Relaxed point defects in Lu2Mo4O15 (P21/c)

Each is one defect in a periodic cell, named by the atoms that it adds and removes. Nearby atoms may have rearranged, and its site needn't be the most stable one. Unless it was free, the lattice is the bulk crystal's, which may come from another functional.

One interstitial S atom (Lu8Mo16O60S, charge -2), loosely relaxed in r2SCAN:
85
Lattice="-4.0483 0 -10.1052 6.7438 -9.4864 -0.008 -6.7438 -9.4864 0.008" pbc="T T T"
O -3.982 -0.073 -10.058
Mo -6.947 -7.069 -10.023
Mo -0.07 -7.016 -10.003
O -2.598 -3.523 -9.46
O -2.285 -12.966 -9.336
S -4.408 -10.86 -9.126
O -1.07 -5.936 -9.053
O -0.07 -11.161 -9.03
O -6.127 -8.251 -8.999
O -7.811 -5.957 -8.982
O -7.315 -11.211 -8.89
O 0.74 -8.216 -8.948
O -3.723 -6.805 -8.662
O -3.66 -16.323 -8.607
Mo -3.604 -8.604 -8.614
Mo -3.625 -18.067 -8.494
O -1.886 -8.912 -8.315
O -8.702 -8.922 -8.173
O -4.939 -13.985 -8.008
O -4.992 -4.412 -8.036
Lu -2.768 -5.05 -7.881
Lu -2.691 -14.47 -7.81
Lu -6.545 -9.737 -7.382
Lu -0.006 -9.687 -7.363
O 2.261 -9.212 -7.114
O -4.445 -8.966 -7.062
O -0.734 -13.639 -6.889
O -0.728 -4.227 -6.942
Mo -5.798 -13.35 -6.626
Mo 0.951 -13.271 -6.631
O 0.993 -11.537 -6.483
O -5.739 -11.621 -6.444
O -3.345 -3.438 -6.289
O -3.356 -12.971 -6.231
O -8.257 -10.676 -6.092
O -1.581 -10.67 -6.112
O -2.502 -15.824 -6.047
O -2.553 -6.305 -6.045
O -7.02 -8.102 -5.88
O -0.282 -8.033 -5.925
Mo -2.505 -11.817 -5.165
Mo -2.477 -2.32 -5.19
O -5.388 -4.757 -5.077
O 1.354 -4.818 -5.075
Mo -1.503 -7.21 -4.964
Mo -1.454 -16.71 -4.932
O 3.107 -10.945 -4.189
O -1.426 -12.726 -4.119
O -3.671 -10.985 -4.142
O -1.412 -3.235 -4.113
O -2.454 -8.354 -4.043
O 4.307 -8.329 -4.009
O -0.684 -6.083 -3.855
O -0.631 -15.554 -3.834
O -4.971 -7.395 -3.558
O 1.778 -7.395 -3.584
Mo -4.997 -5.659 -3.48
Mo 1.792 -5.666 -3.471
O -3.288 -14.721 -3.182
O -3.321 -5.243 -3.244
O -6.263 -9.711 -2.966
O 0.525 -9.729 -2.859
Lu -3.996 -9.282 -2.739
Lu 2.673 -9.298 -2.74
Lu -1.315 -4.552 -2.31
Lu -1.281 -13.928 -2.238
O 0.942 -14.489 -2.081
O 0.919 -5.021 -2.101
O 4.738 -9.993 -1.825
O -2.096 -9.847 -1.699
O -0.41 -12.039 -1.644
O -0.345 -2.655 -1.579
Mo -0.333 -0.913 -1.586
Mo -0.403 -10.263 -1.412
O -4.732 -10.835 -1.235
O 2.129 -10.785 -1.121
O 3.011 -7.829 -1.108
O -2.855 -3.551 -1.097
O -2.897 -13.072 -0.954
O -4.056 -7.884 -0.983
O -1.742 -6.193 -0.914
O -1.553 -15.584 -0.774
O 0.282 -8.694 -0.439
Mo -4.036 -12.04 -0.104
Mo 2.929 -11.978 -0.092

One interstitial S atom (Lu8Mo16O60S), loosely relaxed in r2SCAN:
85
Lattice="-4.0483 0 -10.1052 6.7438 -9.4864 -0.008 -6.7438 -9.4864 0.008" pbc="T T T"
Mo -6.902 -6.992 -9.962
Mo -0.115 -7.027 -10.003
O -2.283 -12.743 -9.207
O 0.005 -10.981 -9.186
O -2.33 -3.331 -9.246
O -6.862 -11.032 -9.098
O -1.044 -5.884 -9.063
O -1.15 -15.387 -9.022
O 0.656 -8.184 -8.883
O -6.073 -8.138 -8.881
S -5.407 -3.506 -8.762
O -3.698 -16.34 -8.554
O -3.503 -6.92 -8.63
Mo -3.681 -18.081 -8.523
Mo -3.633 -8.642 -8.536
O -1.98 -9.145 -8.303
O -8.746 -8.985 -8.27
O -4.962 -13.943 -8.014
O -4.901 -4.919 -7.899
Lu -2.742 -14.431 -7.81
Lu -2.635 -4.995 -7.791
Lu -6.745 -9.674 -7.325
Lu -0.016 -9.708 -7.295
O 2.233 -9.311 -7.162
O -4.497 -9.222 -7.129
O -0.713 -4.214 -6.849
O -0.796 -13.699 -6.728
Mo -5.777 -13.294 -6.605
Mo 0.856 -13.214 -6.579
O -5.786 -11.559 -6.537
O -3.446 -3.349 -6.362
O -3.404 -12.914 -6.238
O 0.795 -11.525 -6.169
O -8.326 -10.638 -6.083
O -1.67 -10.609 -6.066
O -2.651 -15.776 -6.038
O -2.582 -6.302 -6.011
O -7.113 -7.999 -5.938
O -0.336 -8.027 -5.919
Mo -2.589 -2.275 -5.206
Mo -2.596 -11.759 -5.133
O -5.304 -4.81 -5.1
Mo -1.549 -16.635 -4.961
O -5.391 -14.189 -5.006
Mo -1.516 -7.182 -4.921
O -3.81 -10.919 -4.185
O 2.994 -10.888 -4.228
O -1.571 -3.211 -4.113
O -1.535 -12.611 -4.013
O -2.458 -8.318 -3.985
O 4.277 -8.28 -4
O -0.699 -15.479 -3.905
O -0.668 -6.036 -3.847
O -5.066 -7.432 -3.571
O 1.704 -7.385 -3.55
Mo -4.982 -5.69 -3.506
Mo 1.735 -5.646 -3.443
O -3.33 -14.763 -3.157
O -3.294 -5.373 -3.197
O -6.307 -9.756 -2.992
O 0.455 -9.766 -2.984
Lu -4.067 -9.262 -2.751
Lu 2.685 -9.245 -2.777
Lu -1.318 -14.011 -2.283
Lu -1.372 -4.512 -2.312
O 0.914 -14.485 -2.146
O 0.885 -5.004 -2.061
O -2.081 -10.07 -1.891
O 4.665 -10.003 -1.886
Mo -0.399 -10.417 -1.604
Mo -0.401 -0.899 -1.61
O -0.329 -12.152 -1.483
O -0.389 -2.641 -1.543
O 3.707 -12.938 -1.246
O -4.733 -10.77 -1.169
O 2.005 -10.692 -1.115
O -2.906 -13.027 -1.047
O -3.858 -7.874 -1.006
O 2.865 -7.878 -1.01
O -1.593 -15.67 -0.841
O -1.665 -6.07 -0.77
Mo -3.867 -11.916 -0.098
Mo 2.896 -11.871 -0.125
O -0.015 -18.918 -0.044
O -0.078 -9.476 -0.024

One interstitial S atom (Lu8Mo16O60S, charge +2), loosely relaxed in r2SCAN:
85
Lattice="-4.0483 0 -10.1052 6.7438 -9.4864 -0.008 -6.7438 -9.4864 0.008" pbc="T T T"
O -4.04 -9.628 -10.047
Mo -6.937 -7.086 -10.036
Mo -0.189 -7.079 -10.027
O -2.395 -12.777 -9.252
O -1.278 -15.466 -9.236
O -2.354 -3.248 -9.24
O -6.84 -11.025 -9.133
O -1.158 -5.959 -9.073
O -0.187 -11.021 -9.025
O -6.009 -8.237 -8.873
O 0.632 -8.228 -8.94
O -3.752 -16.36 -8.558
Mo -3.679 -18.097 -8.521
Mo -3.772 -8.654 -8.541
O -3.926 -6.706 -8.513
O -2.075 -8.768 -8.287
O -8.734 -8.958 -8.236
S -5.402 -6.08 -8.091
O -4.845 -4.507 -8.097
O -4.968 -13.958 -8.027
Lu -2.754 -14.469 -7.887
Lu -2.497 -4.868 -7.79
Lu -6.796 -9.756 -7.327
Lu -0.027 -9.634 -7.31
O -4.447 -9.39 -7.157
O 2.215 -9.312 -7.165
O -0.516 -13.727 -6.988
O -0.691 -4.182 -6.816
Mo -5.729 -13.303 -6.597
Mo 1.059 -13.205 -6.474
O -5.749 -11.569 -6.52
O -3.358 -12.975 -6.288
O 0.896 -11.515 -6.337
O -3.488 -3.419 -6.308
O -1.636 -10.655 -6.162
O -2.437 -15.771 -6.113
O -2.653 -6.27 -6.062
O -1.623 -1.196 -6.104
O -0.359 -7.955 -5.954
O -7.001 -8.087 -5.891
Mo -2.55 -11.804 -5.198
Mo -2.584 -2.306 -5.169
Mo -1.449 -16.672 -4.971
O -5.366 -14.206 -5.012
Mo -1.557 -7.132 -4.966
O 1.269 -13.979 -4.862
O -3.751 -10.968 -4.235
O 2.998 -10.925 -4.216
O -2.468 -17.76 -4.059
O -1.492 -12.687 -4.107
O -1.543 -3.193 -4.081
O -2.465 -8.296 -4.032
O -0.61 -15.521 -3.869
O -0.727 -5.982 -3.891
O 1.674 -7.404 -3.572
O -4.986 -7.379 -3.498
Mo -5.068 -5.652 -3.352
Mo 1.717 -5.672 -3.442
O -3.342 -14.799 -3.167
O -3.405 -5.188 -3.141
O 0.48 -9.784 -3.017
O -6.282 -9.725 -3.004
Lu -4.037 -9.311 -2.822
Lu 2.706 -9.249 -2.799
Lu -1.377 -14.051 -2.294
Lu -1.359 -4.501 -2.283
O 0.862 -5.06 -2.046
O 0.867 -14.624 -1.916
O -2.008 -10.067 -1.891
O 4.688 -9.978 -1.888
O -0.311 -12.2 -1.629
Mo -0.337 -10.469 -1.643
O -0.358 -2.627 -1.572
Mo -0.378 -0.888 -1.626
O -4.693 -10.793 -1.232
O 2.042 -10.782 -1.203
O -2.905 -13.055 -1.036
O -3.872 -8.081 -0.973
O 2.784 -7.932 -1.02
O -1.764 -6.264 -0.991
O -1.69 -15.712 -0.862
O -2.875 -3.553 -0.941
Mo -3.856 -11.906 -0.125
Mo 2.862 -11.908 -0.075
O -6.727 -9.489 -0.012

One interstitial S atom (Lu8Mo16O60S, charge +4), loosely relaxed in r2SCAN:
85
Lattice="-4.0483 0 -10.1052 6.7438 -9.4864 -0.008 -6.7438 -9.4864 0.008" pbc="T T T"
O -4.038 -0.035 -10.08
Mo -6.933 -7.124 -10.015
S -0.836 -8.807 -9.874
O -2.534 -12.95 -9.339
O -2.305 -3.258 -9.239
Mo -5.933 -15.63 -9.091
O -1.22 -15.539 -9.121
O -6.849 -10.953 -9.086
O 0.408 -8.062 -8.977
O -0.265 -11.271 -8.93
O -5.921 -8.181 -8.847
O -0.825 -5.701 -8.845
O -1.872 -8.841 -8.695
Mo -3.923 -8.424 -8.702
O -3.589 -6.735 -8.68
O -4.002 -16.398 -8.628
Mo -3.599 -18.179 -8.547
O -8.649 -8.851 -8.247
O -5.133 -14.26 -8.006
O -4.983 -4.471 -8.023
Lu -2.706 -14.547 -7.831
Lu -2.744 -4.84 -7.795
O 2.262 -9.43 -7.268
Lu 0.025 -9.921 -7.152
Lu -6.729 -9.714 -7.245
O -4.274 -9.192 -7.211
O -0.802 -13.777 -6.945
O -0.671 -4.081 -6.815
Mo 0.879 -13.421 -6.623
Mo -5.761 -13.247 -6.458
O -3.535 -13.039 -6.376
O -5.727 -11.529 -6.396
O 0.906 -11.695 -6.322
O -1.78 -10.689 -6.254
O -3.402 -3.479 -6.209
O -2.629 -15.94 -6.133
O -8.345 -10.69 -6.147
O -2.432 -6.291 -6.139
O -0.273 -8.116 -5.953
O -6.993 -8.026 -5.902
Mo -2.647 -11.861 -5.287
Mo -2.543 -2.314 -5.164
O -5.442 -4.959 -5.142
Mo -1.528 -16.723 -4.987
Mo -1.467 -7.212 -4.999
O 1.248 -4.579 -4.886
O -3.779 -11.022 -4.273
O -1.517 -12.674 -4.227
O 3.006 -10.95 -4.215
O 4.297 -8.404 -4.081
O -2.508 -8.31 -4.129
O -1.488 -3.189 -4.065
O -0.813 -15.537 -3.873
O -0.639 -6.092 -3.861
O -5.099 -7.451 -3.451
Mo -5.032 -5.717 -3.471
O 1.772 -7.399 -3.418
Mo 1.666 -5.667 -3.329
O -3.354 -5.325 -3.229
O -3.424 -14.658 -3.117
O -6.286 -9.875 -3.077
O 0.523 -9.811 -3.109
Lu -4.051 -9.321 -2.864
Lu 2.744 -9.318 -2.823
Lu -1.377 -13.926 -2.409
Lu -1.403 -4.56 -2.312
O 0.844 -14.492 -2.147
O -2.034 -10.031 -2.005
O 4.744 -9.992 -1.863
O 0.824 -5.118 -1.918
Mo -0.359 -10.399 -1.731
Mo -0.332 -0.972 -1.652
O -0.312 -12.126 -1.632
O -0.38 -2.696 -1.567
O -4.733 -10.752 -1.202
O 2.072 -10.767 -1.104
O -2.854 -12.951 -1.02
O -3.868 -8.071 -0.984
O -2.97 -3.635 -1.018
O -1.754 -6.235 -0.867
O 2.767 -7.878 -0.815
O -1.564 -15.349 -0.628
O 0.011 -9.366 -0.169
Mo 2.782 -12.061 -0.065
Mo -3.842 -11.851 -0.098

One interstitial S atom (Lu8Mo16O60S, charge +6), loosely relaxed in r2SCAN:
85
Lattice="-4.0483 0 -10.1052 6.7438 -9.4864 -0.008 -6.7438 -9.4864 0.008" pbc="T T T"
Mo -0.202 -7.088 -10.091
Mo -1.029 -11.817 -9.973
O 2.617 -9.587 -9.999
S -6.109 -5.039 -9.557
Mo -7.907 -7.749 -9.341
O -1.164 -5.893 -9.313
O -2.475 -3.27 -9.33
O -6.93 -11.031 -9.161
O -2.322 -12.553 -9.103
O -7.383 -5.667 -9.083
O -0.073 -10.803 -8.947
O -3.018 -16.383 -8.838
O -6.311 -8.159 -8.831
O 0.957 -7.887 -8.775
Mo -4.016 -17.991 -8.604
O -3.747 -6.879 -8.591
O -8.748 -9.114 -8.504
Mo -3.514 -8.601 -8.547
O -5.286 -4.555 -8.421
O -1.8 -8.8 -8.227
O -4.874 -14.198 -8.031
Lu -2.679 -5.018 -7.984
Lu -2.688 -14.349 -7.726
O -4.415 -9.326 -7.254
Lu -6.601 -9.919 -7.241
O 2.365 -9.303 -7.143
O -0.751 -4.299 -7.118
Lu -0.085 -9.602 -7.044
O -0.589 -13.587 -6.879
Mo -5.823 -13.508 -6.714
O -5.718 -11.777 -6.559
O -3.699 -3.469 -6.617
Mo 1.016 -13.131 -6.388
O -1.643 -1.34 -6.29
O -2.334 -15.83 -6.196
O -3.384 -13.065 -6.157
O 0.854 -11.461 -6.123
O -1.717 -10.66 -6.136
O -2.606 -6.162 -6.081
O -6.977 -8.184 -5.9
O -0.253 -7.842 -5.906
Mo -2.651 -2.422 -5.396
O 1.178 -4.986 -5.163
Mo -2.601 -11.813 -5.136
Mo -1.364 -16.686 -4.986
Mo -1.616 -7.154 -5.012
O 1.297 -13.924 -4.824
O -1.627 -3.43 -4.408
O 3.121 -10.974 -4.312
O -2.595 -8.419 -4.327
O -3.835 -11.025 -4.187
O -2.433 -17.726 -4.087
O -1.458 -12.573 -4.045
O -0.548 -15.491 -3.898
O -0.903 -6.2 -3.701
Mo 1.769 -5.655 -3.517
O 1.751 -7.388 -3.417
O -3.315 -14.671 -3.342
O -4.902 -7.243 -3.325
O -6.275 -9.646 -3.157
Mo -5.118 -5.539 -3.204
O 0.587 -9.849 -2.883
Lu -4.026 -9.28 -2.904
Lu 2.797 -9.259 -2.853
O -3.503 -4.945 -2.838
Lu -1.318 -4.506 -2.492
Lu -1.44 -13.931 -2.302
O 0.879 -4.902 -2.215
O -2.104 -9.926 -1.944
O -0.57 -2.535 -1.901
O 0.727 -14.572 -1.804
O 4.855 -9.668 -1.834
Mo -0.278 -0.829 -1.752
Mo -0.456 -10.361 -1.587
O -0.409 -12.084 -1.439
O 2.467 -11.009 -1.274
O -4.877 -10.669 -1.223
O -1.856 -15.781 -1.096
O -3.053 -12.973 -1.112
O 2.793 -8.147 -0.875
O -3.952 -8.003 -0.917
O -1.35 -5.829 -0.409
O -2.501 -3.812 -0.275
Mo -3.99 -11.862 -0.151
O 0.114 -9.51 -0.006

One interstitial S atom (Lu8Mo16O60S, charge -1, atomic moments summing to 0.7 μB), relaxed in r2SCAN:
85
Lattice="-4.0483 0 -10.1052 6.7438 -9.4864 -0.008 -6.7438 -9.4864 0.008" pbc="T T T"
O -10.719 -9.556 -10.051
Mo -6.91 -7.083 -10.015
Mo -0.105 -7.04 -9.991
O -2.543 -3.497 -9.453
O -2.324 -12.972 -9.357
S -4.333 -10.837 -9.193
O -0.158 -11.122 -9.037
O -7.829 -5.976 -9.021
O -1.055 -5.936 -9.02
O -7.257 -11.163 -8.924
O -6.081 -8.239 -8.948
O 0.714 -8.24 -8.944
O -3.688 -16.33 -8.612
O -3.692 -6.76 -8.638
Mo -3.633 -18.07 -8.491
Mo -3.627 -8.519 -8.498
O -8.702 -8.909 -8.173
O -1.93 -8.848 -8.208
O -4.94 -13.964 -8.046
O -4.958 -4.427 -8.019
Lu -2.693 -14.488 -7.827
Lu -2.712 -4.979 -7.841
Lu -6.62 -9.708 -7.346
Lu 0.005 -9.694 -7.336
O 2.26 -9.224 -7.112
O -4.471 -8.94 -6.997
O -0.726 -13.682 -6.907
O -0.704 -4.175 -6.938
Mo -5.766 -13.314 -6.65
Mo 0.952 -13.296 -6.629
O -5.698 -11.576 -6.526
O 0.982 -11.56 -6.502
O -3.363 -12.961 -6.279
O -3.33 -3.425 -6.268
O -2.544 -15.826 -6.05
O -8.256 -10.657 -6.064
O -1.583 -10.672 -6.106
O -2.523 -6.307 -6.048
O -7.036 -8.071 -5.889
O -0.265 -8.042 -5.896
Mo -2.518 -11.827 -5.182
Mo -2.481 -2.302 -5.163
O -5.385 -14.254 -5.077
O -5.378 -4.754 -5.06
Mo -1.482 -16.698 -4.941
Mo -1.481 -7.201 -4.947
O -3.691 -10.992 -4.172
O 3.082 -10.933 -4.184
O -1.454 -12.748 -4.136
O -1.427 -3.21 -4.077
O -2.436 -8.338 -4.02
O 4.306 -8.329 -4.004
O -0.651 -15.547 -3.852
O -0.656 -6.059 -3.852
O -4.973 -7.407 -3.571
O 1.778 -7.378 -3.583
Mo -4.981 -5.672 -3.474
Mo 1.771 -5.647 -3.484
O -3.304 -14.714 -3.196
O -3.306 -5.263 -3.215
O -6.274 -9.715 -2.964
O 0.504 -9.678 -2.895
Lu -4.009 -9.299 -2.771
Lu 2.695 -9.276 -2.748
Lu -1.302 -14.001 -2.275
Lu -1.31 -4.544 -2.291
O 0.933 -14.538 -2.075
O 0.923 -5.008 -2.095
O -0.34 -12.108 -1.751
O -2.064 -9.973 -1.773
O 4.721 -9.979 -1.811
O -0.354 -2.644 -1.554
Mo -0.347 -0.905 -1.581
Mo -0.376 -10.364 -1.515
O -4.717 -10.839 -1.251
O 2.084 -10.803 -1.179
O -2.857 -3.546 -1.068
O -2.846 -13.05 -0.964
O -3.961 -7.935 -1
O 2.913 -7.861 -1.046
O -1.696 -6.197 -0.88
O -1.601 -15.642 -0.811
O 0.196 -8.861 -0.304
Mo -3.992 -12.019 -0.119
Mo 2.887 -11.974 -0.108

One interstitial S atom (Lu8Mo16O60S, charge +1, atomic moments summing to 0.7 μB), loosely relaxed in r2SCAN:
85
Lattice="-4.0483 0 -10.1052 6.7438 -9.4864 -0.008 -6.7438 -9.4864 0.008" pbc="T T T"
Mo -0.113 -7.054 -10.025
Mo -6.904 -7.008 -9.973
O -2.364 -12.721 -9.226
O -2.415 -3.357 -9.247
O -6.922 -11.067 -9.078
O -0.038 -11.063 -9.119
O -1.01 -5.898 -9.063
O -1.135 -15.375 -9.041
O 0.656 -8.229 -8.92
O -6.077 -8.15 -8.883
S -5.244 -3.408 -8.751
Mo -3.634 -8.644 -8.553
O -3.521 -6.913 -8.611
Mo -3.682 -18.09 -8.522
O -3.714 -16.348 -8.546
O -1.975 -9.133 -8.328
O -8.747 -8.975 -8.249
O -4.965 -13.946 -8.026
O -4.896 -4.813 -8.026
Lu -2.745 -14.438 -7.842
Lu -2.566 -5.043 -7.796
Lu -6.736 -9.683 -7.329
Lu -0.035 -9.674 -7.284
O 2.223 -9.337 -7.174
O -4.485 -9.243 -7.151
O -0.653 -13.622 -6.87
O -0.718 -4.2 -6.849
Mo -5.77 -13.295 -6.615
Mo 0.952 -13.141 -6.47
O -5.765 -11.562 -6.543
O -3.514 -3.359 -6.402
O -3.378 -12.942 -6.253
O -2.537 -15.739 -6.064
O 0.813 -11.47 -6.071
O -8.326 -10.675 -6.095
O -1.669 -10.625 -6.087
O -2.626 -6.277 -5.979
O -7.067 -8.027 -5.905
O -0.365 -7.997 -5.933
Mo -2.601 -2.296 -5.225
Mo -2.59 -11.774 -5.145
Mo -1.497 -16.629 -4.955
O -5.392 -14.188 -5.017
O -5.341 -4.7 -4.993
Mo -1.542 -7.17 -4.914
O -3.801 -10.942 -4.188
O 3.014 -10.885 -4.247
O -1.611 -3.239 -4.123
O -2.47 -17.739 -4.016
O -1.513 -12.635 -4.047
O -2.476 -8.314 -3.983
O -0.649 -15.477 -3.879
O -0.693 -6.03 -3.841
O 1.695 -7.367 -3.569
O -5.066 -7.425 -3.531
Mo -5.019 -5.691 -3.417
Mo 1.739 -5.63 -3.45
O -3.324 -14.753 -3.168
O -3.334 -5.348 -3.137
O -6.312 -9.759 -3
O 0.447 -9.754 -3.009
Lu -4.07 -9.284 -2.755
Lu 2.677 -9.221 -2.807
Lu -1.338 -14.004 -2.272
Lu -1.369 -4.525 -2.3
O 0.883 -4.987 -2.07
O 0.899 -14.533 -2.031
O -2.087 -10.063 -1.902
O 4.652 -9.977 -1.885
Mo -0.406 -10.407 -1.63
Mo -0.416 -0.89 -1.621
O -0.333 -12.144 -1.519
O -0.42 -2.634 -1.548
O -4.73 -10.806 -1.182
O 2.017 -10.696 -1.17
O 3.733 -12.999 -1.097
O -2.923 -13.061 -1.008
O -3.868 -7.892 -1.004
O 2.84 -7.877 -1.026
O -1.597 -15.707 -0.869
O -1.653 -6.096 -0.774
Mo -3.91 -11.952 -0.086
Mo 2.839 -11.863 -0.121
O -6.743 -9.469 -0.03
O -0.069 -9.478 -0.044

One interstitial S atom (Lu8Mo16O60S, charge +3, atomic moments summing to 0.9 μB), loosely relaxed in r2SCAN:
85
Lattice="-4.0483 0 -10.1052 6.7438 -9.4864 -0.008 -6.7438 -9.4864 0.008" pbc="T T T"
O -4.036 -0.023 -10.083
Mo -6.938 -7.114 -10.012
S -0.849 -8.82 -9.878
O -2.533 -12.955 -9.34
O -2.327 -3.248 -9.234
Mo -5.916 -15.648 -9.114
O -1.23 -15.527 -9.115
O -6.868 -10.951 -9.086
O 0.407 -8.082 -9.004
O -0.253 -11.283 -8.936
O -5.955 -8.153 -8.841
O -0.814 -5.695 -8.798
O -1.865 -8.853 -8.691
Mo -3.917 -8.42 -8.683
O -3.575 -6.714 -8.726
O -3.986 -16.384 -8.607
Mo -3.602 -18.169 -8.543
O -8.66 -8.854 -8.226
O -5.128 -14.23 -7.995
O -4.98 -4.445 -8.04
Lu -2.712 -14.53 -7.82
Lu -2.722 -4.878 -7.816
Lu -6.688 -9.7 -7.253
O 2.249 -9.419 -7.269
Lu 0.011 -9.909 -7.177
O -4.338 -9.259 -7.224
O -0.791 -13.764 -6.947
O -0.695 -4.09 -6.776
Mo 0.892 -13.404 -6.635
Mo -5.775 -13.264 -6.472
O -5.724 -11.546 -6.424
O -3.508 -13.031 -6.348
O 0.913 -11.677 -6.337
O -1.767 -10.678 -6.236
O -3.394 -3.48 -6.223
O -2.62 -15.924 -6.114
O -8.323 -10.694 -6.147
O -2.459 -6.304 -6.127
O -0.28 -8.113 -5.964
O -6.999 -8.029 -5.884
Mo -2.642 -11.846 -5.268
O -5.433 -4.954 -5.156
Mo -2.53 -2.319 -5.178
Mo -1.524 -16.714 -4.968
Mo -1.477 -7.221 -5
O 1.274 -4.616 -4.899
O -3.797 -11.017 -4.27
O -1.514 -12.657 -4.2
O 3.021 -10.942 -4.233
O 4.298 -8.391 -4.06
O -2.513 -8.319 -4.126
O -1.485 -3.191 -4.063
O -0.797 -15.528 -3.86
O -0.65 -6.102 -3.866
Mo -5.026 -5.703 -3.483
O -5.094 -7.438 -3.45
O 1.783 -7.397 -3.448
Mo 1.692 -5.664 -3.343
O -3.346 -5.316 -3.246
O -3.399 -14.666 -3.108
O -6.293 -9.865 -3.075
O 0.519 -9.796 -3.079
Lu -4.056 -9.318 -2.853
Lu 2.725 -9.326 -2.821
Lu -1.363 -13.909 -2.381
Lu -1.389 -4.569 -2.316
O 0.865 -14.463 -2.157
O -2.081 -10.054 -2.028
O 4.745 -9.989 -1.864
O 0.83 -5.111 -1.942
Mo -0.398 -10.386 -1.711
O -0.334 -12.12 -1.568
O -0.385 -2.694 -1.564
Mo -0.334 -0.968 -1.649
O -4.751 -10.759 -1.204
O 2.113 -10.813 -1.13
O -2.877 -12.966 -1.009
O -3.883 -8.071 -0.974
O -2.951 -3.668 -1.01
O -1.757 -6.236 -0.878
O 2.756 -7.888 -0.824
O -1.54 -15.372 -0.655
O -0.018 -9.389 -0.198
Mo 2.797 -12.083 -0.07
Mo -3.858 -11.854 -0.094

One interstitial S atom (Lu8Mo16O60S, charge +5, atomic moments summing to 0.8 μB), loosely relaxed in r2SCAN:
85
Lattice="-4.0483 0 -10.1052 6.7438 -9.4864 -0.008 -6.7438 -9.4864 0.008" pbc="T T T"
Mo -7.01 -7.108 -10.05
O -4.009 -0.068 -10.027
S -0.865 -8.756 -9.74
O -2.416 -12.817 -9.268
O -1.318 -15.502 -9.221
O -2.266 -3.293 -9.244
Mo -5.884 -15.611 -9.089
O -6.852 -10.935 -9.075
O -0.201 -10.941 -9.023
O 0.4 -8.173 -9.03
O -5.989 -8.147 -8.829
O -0.798 -5.814 -8.799
O -1.885 -8.825 -8.651
Mo -4.094 -8.411 -8.725
O -3.563 -6.773 -8.671
O -4.062 -16.431 -8.6
Mo -3.576 -18.202 -8.508
O -8.62 -8.818 -8.233
O -5.125 -14.207 -8.081
O -4.964 -4.526 -8.04
Lu -2.7 -14.514 -7.837
Lu -2.72 -4.874 -7.801
Lu -6.757 -9.743 -7.207
O 2.312 -9.454 -7.216
O -4.292 -9.257 -7.247
O -0.778 -13.811 -6.98
Lu 0.085 -9.922 -7.043
O -0.653 -4.108 -6.843
Mo 0.906 -13.477 -6.635
Mo -5.756 -13.245 -6.453
O -3.554 -13.023 -6.409
O 0.927 -11.749 -6.352
O -5.767 -11.536 -6.318
O -1.763 -10.696 -6.262
O -2.611 -15.936 -6.178
O -3.406 -3.524 -6.214
O -1.641 -1.224 -6.168
O -2.434 -6.287 -6.112
O -0.242 -8.078 -5.953
O -6.976 -8.026 -5.898
Mo -2.651 -11.859 -5.306
Mo -2.559 -2.349 -5.17
O -5.444 -5.002 -5.144
Mo -1.529 -16.724 -5.008
Mo -1.459 -7.207 -4.987
O 1.253 -4.618 -4.911
O -1.526 -12.688 -4.258
O -3.782 -11.027 -4.289
O 2.99 -10.992 -4.213
O 4.291 -8.419 -4.122
O -2.494 -8.319 -4.13
O -1.483 -3.204 -4.079
O -0.835 -15.546 -3.879
O -0.641 -6.087 -3.839
Mo -5.035 -5.721 -3.455
O -5.089 -7.454 -3.44
O 1.78 -7.398 -3.367
Mo 1.656 -5.666 -3.313
O -3.367 -5.3 -3.192
O -3.44 -14.642 -3.107
O -6.312 -9.861 -3.056
O 0.514 -9.797 -3.146
Lu -4.058 -9.34 -2.887
Lu 2.76 -9.332 -2.862
Lu -1.383 -13.916 -2.431
Lu -1.401 -4.55 -2.313
O 0.818 -14.51 -2.138
O -2.035 -10.027 -2.013
O 0.816 -5.109 -1.905
Mo -0.356 -10.389 -1.762
O 4.73 -9.972 -1.791
O -0.3 -12.115 -1.676
O -0.384 -2.684 -1.574
Mo -0.334 -0.963 -1.625
O -4.734 -10.761 -1.204
O 2.052 -10.761 -1.159
O 3.819 -13.048 -0.971
O -2.819 -12.935 -1.012
O -3.913 -8.09 -1
O -1.808 -6.245 -0.891
O 2.814 -7.976 -0.811
O -1.577 -15.336 -0.629
O 0.016 -9.357 -0.184
Mo 2.836 -11.94 -0.072
Mo -3.828 -11.849 -0.096
